Relaxed point defects in Ga3AlN4 (Cm)

Each is one defect in a periodic cell, named by the atoms that it adds and removes. Nearby atoms may have rearranged, and its site needn't be the most stable one. Unless it was free, the lattice is the bulk crystal's, which may come from another functional.

Al in place of one N atom (Al10Ga27N35, charge +5, atomic moments summing to 0.5 μB), loosely relaxed in r2SCAN:
72
Lattice="0 -9.4907 0 9.0704 0 4.8358 -8.3997 -4.7454 4.8317" pbc="T T T"
Ga 0.056 -9.489 0.097
N -1.438 -6.39 1.193
N -1.438 -3.099 1.189
N -1.425 -9.49 1.283
Ga -1.257 -4.744 2.126
Ga 4.526 -9.49 2.423
Ga -1.248 -7.915 2.403
Ga -1.248 -1.576 2.403
Ga -4.343 -11.029 2.798
Ga 1.417 -9.492 2.846
Ga -4.344 -7.955 2.797
Ga 1.404 -6.342 2.776
Ga -4.318 -4.747 2.843
Ga 1.405 -3.153 2.777
N 0.398 -4.748 3.17
N -5.386 -9.493 3.331
N 0.43 -11.091 3.371
N 0.429 -7.896 3.371
N -5.294 -6.325 3.395
N 6.164 -6.244 3.37
N 6.164 -3.25 3.369
N -5.294 -3.169 3.396
N -2.647 -11.062 3.732
N 3.141 -9.49 3.73
N -2.648 -7.923 3.731
N 3.093 -6.317 3.749
N -2.477 -4.746 3.785
N 3.095 -3.173 3.75
Al -0.665 -4.75 4.618
Ga 3.429 -4.745 4.715
Ga 3.3 -7.923 4.819
Ga 3.302 -1.565 4.819
Ga -2.657 -12.568 4.852
Ga -2.527 -9.492 4.852
Ga -2.66 -6.417 4.852
Al 0.16 -11.093 5.23
Al -5.709 -9.492 5.185
Al 5.972 -9.492 5.241
Al 0.159 -7.894 5.23
Al 5.931 -6.351 5.237
Al 5.931 -3.143 5.236
Al -5.687 -12.664 5.263
Al -5.688 -6.321 5.262
N -6.637 -11.096 5.67
N -0.775 -9.495 5.727
N -6.637 -7.89 5.67
N 5.031 -7.921 5.713
N -6.615 -4.747 5.737
N 5.031 -1.573 5.713
N -0.729 -6.216 5.8
N 5.041 -4.747 5.769
N -0.724 -3.284 5.802
N 1.841 -11.077 6.102
N -4.041 -9.49 6.081
N 1.84 -7.902 6.103
N -4.017 -12.651 6.156
N -4.019 -6.329 6.157
Al 0.205 -4.745 7.016
Ga -3.921 -11.029 7.214
Ga 1.995 -9.49 7.223
Ga -3.922 -7.951 7.214
Ga 2.148 -12.448 7.328
Ga 2.148 -6.529 7.326
Ga -1.147 -9.493 7.627
Ga -1.364 -12.515 7.698
Ga -1.362 -6.47 7.698
N -2.111 -4.748 8.172
N 0.541 -12.795 8.39
N 0.543 -6.182 8.389
N 0.566 -9.49 8.526
Ga 0.708 -11.074 9.626
Ga 0.709 -7.906 9.626

Al in place of one N atom (Al10Ga27N35, charge -1, atomic moments summing to 0.7 μB), relaxed in r2SCAN:
72
Lattice="0 -9.4907 0 9.0704 0 4.8358 -8.3997 -4.7454 4.8317" pbc="T T T"
N -1.518 -9.489 1.242
N -1.454 -6.29 1.248
N -1.445 -3.195 1.255
Ga -1.407 -7.89 2.333
Ga -1.397 -1.594 2.341
Ga -1.262 -4.745 2.394
Ga 1.114 -9.471 2.671
Ga 1.39 -6.358 2.831
Ga -4.411 -4.747 2.811
Ga 1.39 -3.135 2.827
Ga -4.418 -11.076 2.875
Ga -4.427 -7.909 2.867
N 0.236 -7.835 3.316
N 6.219 -6.329 3.349
N 6.222 -3.171 3.349
N 0.261 -1.639 3.314
N -5.417 -12.665 3.359
N -5.438 -9.495 3.365
N -5.42 -6.317 3.356
N 0.424 -4.745 3.361
N -2.711 -11.053 3.736
Al 3.078 -9.493 3.674
N -2.717 -7.946 3.723
N 3.109 -6.31 3.748
N -2.683 -4.747 3.697
N 3.112 -3.192 3.742
Ga -8.373 -11.065 4.84
Ga -8.372 -7.917 4.839
Ga -2.523 -6.356 4.766
Ga 3.242 -4.752 4.846
Ga -2.532 -3.151 4.788
Ga -2.561 -9.493 4.852
Ga 3.271 -7.767 5.067
Ga 3.324 -1.758 5.056
Al -5.717 -12.685 5.232
Al 0.116 -11.074 5.194
Al -5.706 -9.496 5.246
Al 5.849 -9.492 5.164
Al 0.111 -7.905 5.199
Al -5.717 -6.308 5.229
Al 5.953 -6.3 5.22
Al 0.116 -4.745 5.225
Al 5.967 -3.201 5.221
N -6.737 -4.749 5.585
N -6.628 -11.084 5.735
N -0.804 -9.493 5.722
N -6.628 -7.908 5.733
N -0.813 -6.325 5.703
N 4.995 -4.747 5.717
N -0.809 -3.163 5.703
N 5.079 -7.847 5.812
N 5.098 -1.652 5.82
N -3.99 -12.631 6.023
N -3.979 -6.398 5.986
N -4.032 -9.503 6.126
N 1.781 -4.741 6.135
N 1.742 -11.12 6.183
N 1.712 -7.843 6.22
Ga -3.658 -4.793 7.065
Ga -3.89 -11.108 7.232
Ga 1.934 -9.487 7.225
Ga -3.886 -7.892 7.224
Ga 1.928 -6.287 7.299
Ga 1.935 -3.187 7.285
Ga -1.144 -12.624 7.623
Ga -1.168 -9.495 7.645
Ga -1.14 -6.365 7.624
N -2.024 -4.749 8.153
N 0.527 -12.625 8.572
N 0.543 -9.493 8.571
N 0.521 -6.35 8.584
Ga 0.587 -4.742 9.613
